Relaxed structures from a DFT study of the reaction O-H* + HfCl4 → O-HfCl3* + HCl (first ligand exchange) on TiN(111), with a full layer of O in the places of the next N, and H on one O in three

They can include metastable forms and reference structures, such as a clean host or a free molecule. Learned potentials proposed many of the starting structures, and made any amorphous part.

A slab (H4N36O24Ti48), relaxed in r2SCAN+rVV10 with the first 48 atoms held:
112
Lattice="10.3475 0 0 -5.1737 8.9612 0 0 0 27.5" pbc="T T F"
O 1.725 0 6
O 6.898 0 6
O -0.862 1.494 6
O 4.311 1.494 6
O 1.725 2.987 6
O 6.898 2.987 6
O -0.862 4.481 6
O 4.311 4.481 6
O -3.449 5.974 6
O 1.725 5.974 6
O -0.862 7.468 6
O 4.312 7.468 6
Ti 3.449 0 6.95
Ti 8.623 0 6.95
Ti 0.862 1.494 6.95
Ti 6.036 1.494 6.95
Ti -1.725 2.987 6.95
Ti 3.449 2.987 6.95
Ti 0.862 4.481 6.95
Ti 6.036 4.481 6.95
Ti -1.725 5.974 6.95
Ti 3.449 5.974 6.95
Ti -4.311 7.468 6.95
Ti 0.862 7.468 6.95
N 0 0 8.169
N 5.174 0 8.169
N 2.587 1.494 8.169
N 7.761 1.494 8.169
N 0 2.987 8.169
N 5.174 2.987 8.169
N -2.587 4.481 8.169
N 2.587 4.481 8.169
N 0 5.974 8.169
N 5.174 5.974 8.169
N -2.587 7.468 8.169
N 2.587 7.468 8.169
Ti 1.725 0 9.389
Ti 6.898 0 9.389
Ti -0.862 1.494 9.389
Ti 4.311 1.494 9.389
Ti 1.725 2.987 9.389
Ti 6.898 2.987 9.389
Ti -0.862 4.481 9.389
Ti 4.311 4.481 9.389
Ti -3.449 5.974 9.389
Ti 1.725 5.974 9.389
Ti -0.862 7.468 9.389
Ti 4.312 7.468 9.389
N 0.86 1.497 10.611
N 6.034 1.496 10.613
N -1.72 2.986 10.612
N 3.453 2.986 10.611
N 0.86 4.476 10.613
N 6.033 4.476 10.61
N -1.727 5.976 10.611
N 3.447 5.978 10.612
N -4.308 7.467 10.612
N 0.866 7.467 10.612
N -1.727 8.957 10.612
N 3.446 8.956 10.61
Ti 2.584 1.494 11.832
Ti 7.76 1.492 11.833
Ti 5.174 2.987 11.85
Ti 2.587 4.479 11.832
Ti 7.759 4.477 11.832
Ti -0.002 5.973 11.831
Ti 5.173 5.973 11.833
Ti -2.587 7.467 11.849
Ti 2.588 7.468 11.849
Ti 0 8.959 11.832
Ti 5.173 8.959 11.831
Ti 0.001 2.987 11.851
N -0.856 1.501 13.066
N 4.316 1.503 13.066
N 1.712 2.987 13.067
N 6.885 2.985 13.067
N -0.857 4.468 13.066
N 4.317 4.469 13.067
N -3.444 5.983 13.067
N 1.73 5.983 13.066
N -0.876 7.466 13.066
N 4.298 7.466 13.067
N -3.444 8.949 13.066
N 1.73 8.949 13.066
Ti 3.489 0.07 14.249
Ti 8.663 0.067 14.249
Ti 0.903 1.421 14.247
Ti 6.077 1.421 14.248
Ti 3.367 2.987 14.248
Ti 8.541 2.984 14.248
Ti 0.902 4.549 14.248
Ti 6.077 4.549 14.249
Ti -1.685 5.9 14.249
Ti 3.489 5.903 14.249
Ti 0.778 7.465 14.247
Ti 5.954 7.466 14.248
O 2.586 1.49 15.267
O 7.76 1.49 15.267
O 2.585 4.479 15.267
O 7.76 4.478 15.267
O -0.001 5.972 15.267
O 5.173 5.971 15.268
O -0.002 8.958 15.267
O 5.172 8.959 15.267
O -0.001 2.985 15.379
O 5.173 2.985 15.379
O -2.588 7.465 15.38
O 2.585 7.466 15.38
H 0 2.986 16.342
H 5.172 2.985 16.342
H -2.585 7.467 16.342
H 2.578 7.469 16.342

A slab (Cl4H4HfN36O24Ti48), relaxed in r2SCAN+rVV10 with the first 48 atoms held:
117
Lattice="10.3475 0 0 -5.1737 8.9612 0 0 0 27.5" pbc="T T F"
O 1.725 0 6
O 6.898 0 6
O -0.862 1.494 6
O 4.311 1.494 6
O 1.725 2.987 6
O 6.898 2.987 6
O -0.862 4.481 6
O 4.311 4.481 6
O -3.449 5.974 6
O 1.725 5.974 6
O -0.862 7.468 6
O 4.312 7.468 6
Ti 3.449 0 6.95
Ti 8.623 0 6.95
Ti 0.862 1.494 6.95
Ti 6.036 1.494 6.95
Ti -1.725 2.987 6.95
Ti 3.449 2.987 6.95
Ti 0.862 4.481 6.95
Ti 6.036 4.481 6.95
Ti -1.725 5.974 6.95
Ti 3.449 5.974 6.95
Ti -4.311 7.468 6.95
Ti 0.862 7.468 6.95
N 0 0 8.169
N 5.174 0 8.169
N 2.587 1.494 8.169
N 7.761 1.494 8.169
N 0 2.987 8.169
N 5.174 2.987 8.169
N -2.587 4.481 8.169
N 2.587 4.481 8.169
N 0 5.974 8.169
N 5.174 5.974 8.169
N -2.587 7.468 8.169
N 2.587 7.468 8.169
Ti 1.725 0 9.389
Ti 6.898 0 9.389
Ti -0.862 1.494 9.389
Ti 4.311 1.494 9.389
Ti 1.725 2.987 9.389
Ti 6.898 2.987 9.389
Ti -0.862 4.481 9.389
Ti 4.311 4.481 9.389
Ti -3.449 5.974 9.389
Ti 1.725 5.974 9.389
Ti -0.862 7.468 9.389
Ti 4.312 7.468 9.389
N 0.858 1.499 10.612
N 6.031 1.494 10.613
N -1.722 2.984 10.611
N 3.451 2.99 10.614
N 0.858 4.479 10.613
N 6.037 4.477 10.613
N -1.724 5.978 10.613
N 3.449 5.977 10.612
N -4.304 7.467 10.613
N 0.865 7.464 10.614
N -1.729 8.959 10.611
N 3.445 8.955 10.612
Ti 2.583 1.493 11.827
Ti 7.756 1.494 11.827
Ti 5.176 2.986 11.838
Ti -2.575 4.481 11.84
Ti 2.579 4.488 11.841
Ti -0.002 5.974 11.831
Ti 5.172 5.973 11.828
Ti -0.006 8.949 11.839
Ti 5.172 8.959 11.825
Ti -0.002 2.995 11.855
Ti -2.577 7.464 11.853
Ti 2.583 7.462 11.853
N -0.858 1.502 13.063
N 4.317 1.503 13.066
N 1.714 2.98 13.06
N 6.882 2.985 13.066
N -0.856 4.473 13.068
N 4.318 4.47 13.068
N -3.447 5.983 13.061
N 1.728 5.98 13.071
N -0.873 7.464 13.07
N 4.299 7.465 13.067
N -3.444 8.951 13.066
N 1.731 8.954 13.059
Ti 8.548 2.983 14.25
Ti 0.901 4.5 14.225
Ti -1.721 5.923 14.227
Ti 0.819 7.487 14.221
Ti 3.485 0.061 14.259
Ti 8.662 0.058 14.255
Ti 0.897 1.43 14.264
Ti 6.072 1.42 14.261
Ti 3.371 2.989 14.254
Ti 6.081 4.542 14.258
Ti 3.492 5.911 14.269
Ti 5.965 7.471 14.26
O 2.588 1.491 15.248
O 7.758 1.49 15.248
O 2.591 4.48 15.233
O 7.759 4.48 15.242
O -0.011 8.96 15.242
O 5.172 8.96 15.25
O 5.178 5.97 15.251
O 0 2.97 15.357
O 5.172 2.985 15.383
O -2.595 7.47 15.356
O 2.599 7.475 15.357
O 0.017 5.964 15.501
H -0.146 3.03 16.333
H 5.168 2.984 16.35
H -2.54 7.434 16.343
H 2.469 7.579 16.332
Hf 0.073 5.931 17.519
Cl -1.112 3.867 17.985
Cl 1.266 7.991 17.987
Cl 2.022 4.809 18.233
Cl -1.919 7.08 18.264

A slab (Cl4H4HfN36O24Ti48), relaxed in r2SCAN+rVV10 with the first 48 atoms held:
117
Lattice="10.3475 0 0 -5.1737 8.9612 0 0 0 27.5" pbc="T T F"
O 1.725 0 6
O 6.898 0 6
O -0.862 1.494 6
O 4.311 1.494 6
O 1.725 2.987 6
O 6.898 2.987 6
O -0.862 4.481 6
O 4.311 4.481 6
O -3.449 5.974 6
O 1.725 5.974 6
O -0.862 7.468 6
O 4.312 7.468 6
Ti 3.449 0 6.95
Ti 8.623 0 6.95
Ti 0.862 1.494 6.95
Ti 6.036 1.494 6.95
Ti -1.725 2.987 6.95
Ti 3.449 2.987 6.95
Ti 0.862 4.481 6.95
Ti 6.036 4.481 6.95
Ti -1.725 5.974 6.95
Ti 3.449 5.974 6.95
Ti -4.311 7.468 6.95
Ti 0.862 7.468 6.95
N 0 0 8.169
N 5.174 0 8.169
N 2.587 1.494 8.169
N 7.761 1.494 8.169
N 0 2.987 8.169
N 5.174 2.987 8.169
N -2.587 4.481 8.169
N 2.587 4.481 8.169
N 0 5.974 8.169
N 5.174 5.974 8.169
N -2.587 7.468 8.169
N 2.587 7.468 8.169
Ti 1.725 0 9.389
Ti 6.898 0 9.389
Ti -0.862 1.494 9.389
Ti 4.311 1.494 9.389
Ti 1.725 2.987 9.389
Ti 6.898 2.987 9.389
Ti -0.862 4.481 9.389
Ti 4.311 4.481 9.389
Ti -3.449 5.974 9.389
Ti 1.725 5.974 9.389
Ti -0.862 7.468 9.389
Ti 4.312 7.468 9.389
N 0.865 1.497 10.614
N 6.032 1.492 10.615
N 3.453 2.986 10.611
N 8.624 2.981 10.614
N 0.857 4.481 10.613
N 6.033 4.471 10.611
N -1.727 5.977 10.611
N 3.443 5.98 10.611
N -4.303 7.47 10.611
N 0.863 7.471 10.616
N -1.723 8.958 10.615
N 3.446 8.957 10.61
Ti 10.342 0.002 11.819
Ti 2.597 1.491 11.841
Ti 7.752 1.483 11.841
Ti 0 2.988 11.843
Ti -2.582 4.481 11.82
Ti 2.586 4.473 11.819
Ti -0.006 5.984 11.842
Ti 5.172 5.973 11.816
Ti 0 8.959 11.841
Ti 5.173 2.976 11.859
Ti -2.577 7.472 11.86
Ti 2.578 7.474 11.859
N -0.853 1.501 13.066
N 4.318 1.499 13.078
N 1.71 2.99 13.067
N 6.887 2.981 13.062
N -0.86 4.466 13.067
N 4.314 4.468 13.055
N -3.442 5.98 13.055
N 1.725 5.984 13.062
N -0.874 7.469 13.078
N 4.3 7.469 13.056
N 1.726 8.949 13.078
N -3.441 8.953 13.062
Ti 6.071 4.547 14.238
Ti 3.491 5.907 14.238
Ti 5.958 7.462 14.237
Ti 3.486 0.051 14.254
Ti 8.668 0.066 14.256
Ti 0.913 1.422 14.254
Ti 6.064 1.432 14.253
Ti 3.366 2.992 14.255
Ti 8.536 2.976 14.253
Ti 0.896 4.557 14.254
Ti -1.689 5.899 14.255
Ti 0.795 7.472 14.253
O 5.173 5.972 15.24
O 2.588 1.506 15.257
O 7.772 1.482 15.257
O 5.162 3.014 15.322
O 2.583 4.489 15.251
O 7.752 4.471 15.251
O -0.015 5.966 15.257
O -2.607 7.442 15.323
O 2.616 7.46 15.322
O -5.165 8.957 15.251
O -0.001 2.985 15.377
O -0.001 8.96 15.553
H -0.002 2.984 16.341
H 5.293 2.958 16.294
H 2.501 7.374 16.294
H -2.625 7.584 16.295
Hf -0.002 8.96 17.812
Cl 6.141 2.16 17.927
Cl 1.383 7.039 17.925
Cl -2.358 8.72 17.927
Cl -0.003 8.96 20.162

A slab (Cl4H4HfN36O24Ti48), relaxed in r2SCAN+rVV10 with the first 48 atoms held:
117
Lattice="10.3475 0 0 -5.1737 8.9612 0 0 0 27.5" pbc="T T F"
O 1.725 0 6
O 6.898 0 6
O -0.862 1.494 6
O 4.311 1.494 6
O 1.725 2.987 6
O 6.898 2.987 6
O -0.862 4.481 6
O 4.311 4.481 6
O -3.449 5.974 6
O 1.725 5.974 6
O -0.862 7.468 6
O 4.312 7.468 6
Ti 3.449 0 6.95
Ti 8.623 0 6.95
Ti 0.862 1.494 6.95
Ti 6.036 1.494 6.95
Ti -1.725 2.987 6.95
Ti 3.449 2.987 6.95
Ti 0.862 4.481 6.95
Ti 6.036 4.481 6.95
Ti -1.725 5.974 6.95
Ti 3.449 5.974 6.95
Ti -4.311 7.468 6.95
Ti 0.862 7.468 6.95
N 0 0 8.169
N 5.174 0 8.169
N 2.587 1.494 8.169
N 7.761 1.494 8.169
N 0 2.987 8.169
N 5.174 2.987 8.169
N -2.587 4.481 8.169
N 2.587 4.481 8.169
N 0 5.974 8.169
N 5.174 5.974 8.169
N -2.587 7.468 8.169
N 2.587 7.468 8.169
Ti 1.725 0 9.389
Ti 6.898 0 9.389
Ti -0.862 1.494 9.389
Ti 4.311 1.494 9.389
Ti 1.725 2.987 9.389
Ti 6.898 2.987 9.389
Ti -0.862 4.481 9.389
Ti 4.311 4.481 9.389
Ti -3.449 5.974 9.389
Ti 1.725 5.974 9.389
Ti -0.862 7.468 9.389
Ti 4.312 7.468 9.389
N 0.861 1.497 10.617
N 6.036 1.494 10.607
N -1.72 2.986 10.613
N 3.45 2.986 10.609
N 0.853 4.475 10.618
N 6.035 4.479 10.608
N -1.729 5.977 10.615
N 3.447 5.977 10.611
N -4.304 7.474 10.618
N 0.866 7.464 10.611
N -1.727 8.958 10.613
N 3.45 8.956 10.612
Ti 10.334 0.007 11.846
Ti 2.59 1.491 11.844
Ti 7.767 1.491 11.826
Ti 5.174 2.983 11.84
Ti -2.585 4.477 11.837
Ti 2.579 4.475 11.823
Ti -0.004 5.987 11.839
Ti 5.179 5.979 11.821
Ti 2.589 7.466 11.842
Ti -0.003 8.955 11.824
Ti -0.011 2.978 11.861
Ti -2.574 7.473 11.861
N 4.296 1.504 13.046
N 6.896 3.001 13.039
N 1.738 8.944 13.047
N -0.863 1.499 13.087
N 1.707 2.983 13.075
N -0.863 4.462 13.079
N 4.312 4.47 13.053
N -3.437 5.989 13.068
N 1.728 5.973 13.06
N -0.874 7.469 13.081
N 4.306 7.466 13.067
N -3.435 8.95 13.082
Ti 6.043 1.475 14.136
Ti 6.068 4.541 14.237
Ti 3.489 5.916 14.249
Ti 0.808 7.452 14.23
Ti 8.663 0.041 14.264
Ti 3.512 0.058 14.269
Ti 0.908 1.421 14.273
Ti 3.374 2.989 14.27
Ti 8.534 2.96 14.27
Ti 0.897 4.537 14.267
Ti -1.688 5.896 14.275
Ti 5.968 7.463 14.269
O 2.586 4.483 15.246
O 7.747 4.474 15.243
O 0.001 5.969 15.241
O 5.176 5.963 15.241
O 2.595 1.499 15.251
O 5.158 3 15.318
O 2.606 7.434 15.342
O -5.171 8.955 15.251
O 5.321 0.053 15.369
O 7.625 1.421 15.372
O -0.02 2.97 15.399
O -2.567 7.477 15.4
H 5.338 3.117 16.303
H 2.43 7.277 16.323
H -0.057 2.928 16.366
H -2.529 7.528 16.367
Hf 6.457 0.704 17.199
Cl 6.44 3.061 17.883
Cl 1.298 7.305 17.884
Cl 4.253 0.722 18.133
Cl 8.666 0.671 18.123

A slab (Cl4H4HfN36O24Ti48), relaxed in r2SCAN+rVV10 with the first 48 atoms held:
117
Lattice="10.3475 0 0 -5.1737 8.9612 0 0 0 27.5" pbc="T T F"
O 1.725 0 6
O 6.898 0 6
O -0.862 1.494 6
O 4.312 1.494 6
O 1.725 2.987 6
O 6.898 2.987 6
O -0.862 4.481 6
O 4.312 4.481 6
O -3.449 5.974 6
O 1.725 5.974 6
O -0.862 7.468 6
O 4.312 7.468 6
Ti 3.449 0 6.95
Ti 8.623 0 6.95
Ti 0.862 1.494 6.95
Ti 6.036 1.494 6.95
Ti -1.725 2.987 6.95
Ti 3.449 2.987 6.95
Ti 0.862 4.481 6.95
Ti 6.036 4.481 6.95
Ti -1.725 5.974 6.95
Ti 3.449 5.974 6.95
Ti -4.312 7.468 6.95
Ti 0.862 7.468 6.95
N 0 0 8.17
N 5.174 0 8.17
N 2.587 1.494 8.17
N 7.761 1.494 8.17
N 0 2.987 8.17
N 5.174 2.987 8.17
N -2.587 4.481 8.17
N 2.587 4.481 8.17
N 0 5.974 8.17
N 5.174 5.974 8.17
N -2.587 7.468 8.17
N 2.587 7.468 8.17
Ti 1.725 0 9.389
Ti 6.898 0 9.389
Ti -0.862 1.494 9.389
Ti 4.312 1.494 9.389
Ti 1.725 2.987 9.389
Ti 6.898 2.987 9.389
Ti -0.862 4.481 9.389
Ti 4.312 4.481 9.389
Ti -3.449 5.974 9.389
Ti 1.725 5.974 9.389
Ti -0.862 7.468 9.389
Ti 4.312 7.468 9.389
N 0.865 1.498 10.613
N 6.032 1.492 10.617
N -1.722 2.982 10.615
N 3.453 2.986 10.611
N 0.857 4.481 10.615
N 6.033 4.471 10.61
N -1.727 5.977 10.61
N 3.443 5.981 10.611
N -4.303 7.469 10.611
N 0.863 7.471 10.615
N -1.722 8.958 10.616
N 3.447 8.957 10.61
Ti 10.344 0.002 11.819
Ti 2.596 1.492 11.842
Ti 7.753 1.483 11.842
Ti 0 2.987 11.845
Ti -2.583 4.481 11.82
Ti 2.587 4.474 11.82
Ti -0.007 5.985 11.842
Ti 5.173 5.973 11.816
Ti 0 8.96 11.841
Ti 5.173 2.977 11.86
Ti -2.577 7.472 11.86
Ti 2.579 7.474 11.859
N -0.852 1.5 13.067
N 4.317 1.5 13.077
N 1.71 2.991 13.068
N 6.887 2.981 13.063
N -0.86 4.466 13.067
N 4.314 4.469 13.056
N -3.442 5.98 13.055
N 1.724 5.984 13.062
N -0.874 7.47 13.078
N 4.3 7.469 13.055
N -3.44 8.953 13.063
N 1.727 8.95 13.077
Ti 6.071 4.547 14.239
Ti 3.49 5.909 14.239
Ti 5.959 7.462 14.237
Ti 3.486 0.053 14.255
Ti 8.668 0.065 14.256
Ti 0.914 1.421 14.255
Ti 6.063 1.431 14.254
Ti 3.367 2.992 14.256
Ti 8.537 2.975 14.254
Ti 0.896 4.559 14.255
Ti -1.689 5.898 14.256
Ti 0.794 7.472 14.253
O 5.172 5.972 15.241
O 2.588 1.506 15.258
O 7.772 1.482 15.257
O 5.163 3.014 15.324
O 2.582 4.489 15.251
O 7.752 4.471 15.251
O -0.015 5.966 15.258
O -2.608 7.442 15.324
O 2.616 7.461 15.323
O -5.166 8.957 15.251
O -0.001 2.985 15.377
O -0.002 8.959 15.555
H -0.002 2.984 16.342
H 5.297 2.954 16.295
H 2.5 7.373 16.295
H -2.625 7.584 16.296
Hf 0.001 8.958 17.813
Cl 6.149 2.155 17.926
Cl 1.387 7.037 17.927
Cl -2.355 8.722 17.927
Cl 0.002 8.957 20.163

A slab (Cl3H3HfN36O24Ti48), relaxed in r2SCAN+rVV10 with the first 48 atoms held:
115
Lattice="10.3475 0 0 -5.1737 8.9612 0 0 0 27.5" pbc="T T F"
O 1.725 0 6
O 6.898 0 6
O -0.862 1.494 6
O 4.311 1.494 6
O 1.725 2.987 6
O 6.898 2.987 6
O -0.862 4.481 6
O 4.311 4.481 6
O -3.449 5.974 6
O 1.725 5.974 6
O -0.862 7.468 6
O 4.312 7.468 6
Ti 3.449 0 6.95
Ti 8.623 0 6.95
Ti 0.862 1.494 6.95
Ti 6.036 1.494 6.95
Ti -1.725 2.987 6.95
Ti 3.449 2.987 6.95
Ti 0.862 4.481 6.95
Ti 6.036 4.481 6.95
Ti -1.725 5.974 6.95
Ti 3.449 5.974 6.95
Ti -4.311 7.468 6.95
Ti 0.862 7.468 6.95
N 0 0 8.169
N 5.174 0 8.169
N 2.587 1.494 8.169
N 7.761 1.494 8.169
N 0 2.987 8.169
N 5.174 2.987 8.169
N -2.587 4.481 8.169
N 2.587 4.481 8.169
N 0 5.974 8.169
N 5.174 5.974 8.169
N -2.587 7.468 8.169
N 2.587 7.468 8.169
Ti 1.725 0 9.389
Ti 6.898 0 9.389
Ti -0.862 1.494 9.389
Ti 4.311 1.494 9.389
Ti 1.725 2.987 9.389
Ti 6.898 2.987 9.389
Ti -0.862 4.481 9.389
Ti 4.311 4.481 9.389
Ti -3.449 5.974 9.389
Ti 1.725 5.974 9.389
Ti -0.862 7.468 9.389
Ti 4.312 7.468 9.389
N 0.858 1.494 10.616
N 6.034 1.496 10.616
N -1.722 2.983 10.616
N 3.456 2.984 10.612
N 0.861 4.478 10.607
N 6.037 4.475 10.615
N -1.73 5.979 10.612
N 3.449 5.977 10.608
N -4.308 7.467 10.616
N 0.864 7.469 10.608
N -1.729 8.959 10.615
N 3.448 8.959 10.612
Ti 2.582 1.499 11.843
Ti 7.757 1.491 11.845
Ti 0.011 3.005 11.847
Ti -2.58 4.479 11.843
Ti 2.59 4.468 11.812
Ti -0.013 5.972 11.812
Ti 5.163 5.967 11.837
Ti 2.588 7.469 11.838
Ti -0.001 8.948 11.836
Ti 5.173 8.957 11.844
Ti 5.175 2.988 11.851
Ti -2.586 7.468 11.851
N 1.727 5.978 13.029
N 6.912 0 13.058
N 4.31 1.517 13.076
N 9.478 1.482 13.082
N 1.715 2.972 13.053
N 6.884 2.989 13.076
N -0.871 4.464 13.053
N 4.316 4.468 13.068
N -3.428 5.985 13.076
N -0.875 7.465 13.068
N 4.305 7.479 13.059
N -3.44 8.95 13.076
Ti 0.874 4.501 14.156
Ti 3.505 5.966 14.217
Ti 0.827 7.512 14.217
Ti 3.476 0.086 14.262
Ti 0.879 1.422 14.27
Ti 6.071 1.434 14.262
Ti 3.358 3.025 14.264
Ti 8.552 2.965 14.271
Ti 6.098 4.546 14.262
Ti -1.646 5.914 14.264
Ti 5.966 7.467 14.262
Ti 3.436 8.937 14.326
O 5.163 0.001 15.233
O 5.18 5.965 15.234
O 2.577 1.51 15.257
O 7.754 1.482 15.261
O -0.001 2.984 15.34
O -2.567 4.481 15.258
O 5.168 8.95 15.261
O 5.164 3.001 15.389
O 2.522 4.576 15.356
O 0.115 5.966 15.356
O 2.516 7.344 15.377
O -2.57 7.466 15.389
H 0.096 3.152 16.313
H 5.155 3.017 16.355
H -2.552 7.467 16.355
Hf 1.735 5.993 16.901
Cl 0.653 4.121 17.991
Cl 3.751 5.881 18.09
Cl 0.629 7.682 18.091

A slab (Cl3H3HfN36O24Ti48), relaxed in r2SCAN+rVV10 with the first 48 atoms held:
115
Lattice="10.3475 0 0 -5.1737 8.9612 0 0 0 27.5" pbc="T T F"
O 1.725 0 6
O 6.898 0 6
O -0.862 1.494 6
O 4.311 1.494 6
O 1.725 2.987 6
O 6.898 2.987 6
O -0.862 4.481 6
O 4.311 4.481 6
O -3.449 5.974 6
O 1.725 5.974 6
O -0.862 7.468 6
O 4.312 7.468 6
Ti 3.449 0 6.95
Ti 8.623 0 6.95
Ti 0.862 1.494 6.95
Ti 6.036 1.494 6.95
Ti -1.725 2.987 6.95
Ti 3.449 2.987 6.95
Ti 0.862 4.481 6.95
Ti 6.036 4.481 6.95
Ti -1.725 5.974 6.95
Ti 3.449 5.974 6.95
Ti -4.311 7.468 6.95
Ti 0.862 7.468 6.95
N 0 0 8.169
N 5.174 0 8.169
N 2.587 1.494 8.169
N 7.761 1.494 8.169
N 0 2.987 8.169
N 5.174 2.987 8.169
N -2.587 4.481 8.169
N 2.587 4.481 8.169
N 0 5.974 8.169
N 5.174 5.974 8.169
N -2.587 7.468 8.169
N 2.587 7.468 8.169
Ti 1.725 0 9.389
Ti 6.898 0 9.389
Ti -0.862 1.494 9.389
Ti 4.311 1.494 9.389
Ti 1.725 2.987 9.389
Ti 6.898 2.987 9.389
Ti -0.862 4.481 9.389
Ti 4.311 4.481 9.389
Ti -3.449 5.974 9.389
Ti 1.725 5.974 9.389
Ti -0.862 7.468 9.389
Ti 4.312 7.468 9.389
N 0.856 1.495 10.609
N 6.037 1.503 10.608
N -1.721 2.985 10.622
N 3.457 2.992 10.608
N 0.86 4.474 10.617
N 6.036 4.48 10.617
N -1.725 5.971 10.609
N 3.446 5.977 10.622
N 0.866 7.463 10.61
N 6.033 7.466 10.609
N -1.726 8.958 10.601
N 3.445 8.956 10.617
Ti 5.186 0.003 11.808
Ti 10.341 -0.001 11.839
Ti 2.583 1.506 11.808
Ti 7.747 1.487 11.848
Ti -2.58 4.484 11.841
Ti 2.587 4.466 11.848
Ti 0.003 5.968 11.839
Ti 5.173 5.982 11.84
Ti -2.592 7.458 11.83
Ti 0.01 2.971 11.853
Ti 5.178 2.993 11.854
Ti 2.568 7.468 11.853
N 4.326 1.52 13.029
N -0.86 7.435 13.02
N -3.478 8.947 13.02
N -0.86 1.506 13.076
N 1.71 2.985 13.076
N 6.885 2.987 13.078
N -0.863 4.48 13.084
N 4.318 4.468 13.078
N -3.442 5.986 13.08
N 1.734 5.982 13.076
N 4.311 7.467 13.084
N 1.73 8.947 13.076
Ti 3.455 0.01 14.054
Ti 0.912 1.433 14.243
Ti 0.785 7.48 14.243
Ti 8.679 0.062 14.269
Ti 6.062 1.428 14.255
Ti 3.379 2.976 14.255
Ti 8.542 2.987 14.265
Ti 6.07 4.539 14.274
Ti 0.888 4.559 14.269
Ti 3.489 5.904 14.265
Ti -1.725 5.966 14.318
Ti 6.029 7.463 14.318
O 0.007 0 15.248
O -0.004 5.98 15.248
O 5.045 0.001 15.339
O 2.653 1.382 15.34
O 7.747 1.485 15.257
O -2.577 4.489 15.264
O 2.587 4.465 15.257
O 5.176 5.986 15.264
O 0.008 2.974 15.391
O 5.171 2.982 15.352
O 2.571 7.468 15.391
O -2.515 7.592 15.361
H 5.086 2.835 16.326
H 0.016 2.944 16.357
H 2.541 7.46 16.357
Hf -1.745 8.926 16.935
Cl 4.507 1.833 18.01
Cl 1.401 0.073 18.097
Cl -0.637 7.224 18.095

A slab (Cl3H3HfN36O24Ti48), relaxed in r2SCAN+rVV10 with the first 48 atoms held:
115
Lattice="10.3475 0 0 -5.1737 8.9612 0 0 0 27.5" pbc="T T F"
O 1.725 0 6
O 6.898 0 6
O -0.862 1.494 6
O 4.312 1.494 6
O 1.725 2.987 6
O 6.898 2.987 6
O -0.862 4.481 6
O 4.312 4.481 6
O -3.449 5.974 6
O 1.725 5.974 6
O -0.862 7.468 6
O 4.312 7.468 6
Ti 3.449 0 6.95
Ti 8.623 0 6.95
Ti 0.862 1.494 6.95
Ti 6.036 1.494 6.95
Ti -1.725 2.987 6.95
Ti 3.449 2.987 6.95
Ti 0.862 4.481 6.95
Ti 6.036 4.481 6.95
Ti -1.725 5.974 6.95
Ti 3.449 5.974 6.95
Ti -4.312 7.468 6.95
Ti 0.862 7.468 6.95
N 0 0 8.17
N 5.174 0 8.17
N 2.587 1.494 8.17
N 7.761 1.494 8.17
N 0 2.987 8.17
N 5.174 2.987 8.17
N -2.587 4.481 8.17
N 2.587 4.481 8.17
N 0 5.974 8.17
N 5.174 5.974 8.17
N -2.587 7.468 8.17
N 2.587 7.468 8.17
Ti 1.725 0 9.389
Ti 6.898 0 9.389
Ti -0.862 1.494 9.389
Ti 4.312 1.494 9.389
Ti 1.725 2.987 9.389
Ti 6.898 2.987 9.389
Ti -0.862 4.481 9.389
Ti 4.312 4.481 9.389
Ti -3.449 5.974 9.389
Ti 1.725 5.974 9.389
Ti -0.862 7.468 9.389
Ti 4.312 7.468 9.389
N 0.858 1.495 10.616
N 6.034 1.496 10.617
N -1.721 2.983 10.617
N 3.457 2.984 10.611
N 0.861 4.478 10.608
N 6.037 4.476 10.614
N -1.73 5.978 10.611
N 3.45 5.977 10.609
N -4.308 7.467 10.616
N 0.865 7.469 10.608
N -1.729 8.959 10.615
N 3.448 8.959 10.611
Ti 2.582 1.5 11.843
Ti 7.758 1.491 11.846
Ti 0.011 3.006 11.849
Ti -2.581 4.478 11.844
Ti 2.591 4.468 11.813
Ti -0.013 5.971 11.813
Ti 5.162 5.968 11.837
Ti 2.589 7.47 11.839
Ti 0 8.948 11.837
Ti 5.173 8.957 11.844
Ti 5.175 2.988 11.852
Ti -2.586 7.469 11.852
N 1.727 5.978 13.029
N 6.912 0 13.059
N 4.309 1.518 13.076
N 9.479 1.481 13.082
N 1.715 2.972 13.053
N 6.884 2.988 13.077
N -0.871 4.464 13.053
N 4.316 4.469 13.069
N -3.427 5.984 13.077
N -0.875 7.466 13.069
N 4.305 7.48 13.058
N -3.44 8.95 13.076
Ti 0.874 4.502 14.157
Ti 3.506 5.968 14.218
Ti 0.827 7.512 14.217
Ti 3.476 0.088 14.263
Ti 0.878 1.421 14.27
Ti 6.071 1.434 14.263
Ti 3.358 3.028 14.264
Ti 8.552 2.964 14.27
Ti 6.099 4.547 14.263
Ti -1.645 5.913 14.265
Ti 5.967 7.468 14.262
Ti 3.435 8.936 14.326
O 5.162 0.001 15.234
O 5.181 5.966 15.234
O 2.577 1.51 15.257
O 7.754 1.482 15.261
O -0.001 2.985 15.34
O -2.567 4.481 15.258
O 5.168 8.95 15.26
O 5.164 3.001 15.39
O 2.522 4.577 15.356
O 0.115 5.966 15.358
O 2.515 7.345 15.378
O -2.569 7.466 15.389
H 0.095 3.151 16.313
H 5.156 3.015 16.356
H -2.55 7.468 16.355
Hf 1.735 5.993 16.902
Cl 0.656 4.122 17.992
Cl 3.751 5.882 18.092
Cl 0.632 7.685 18.091
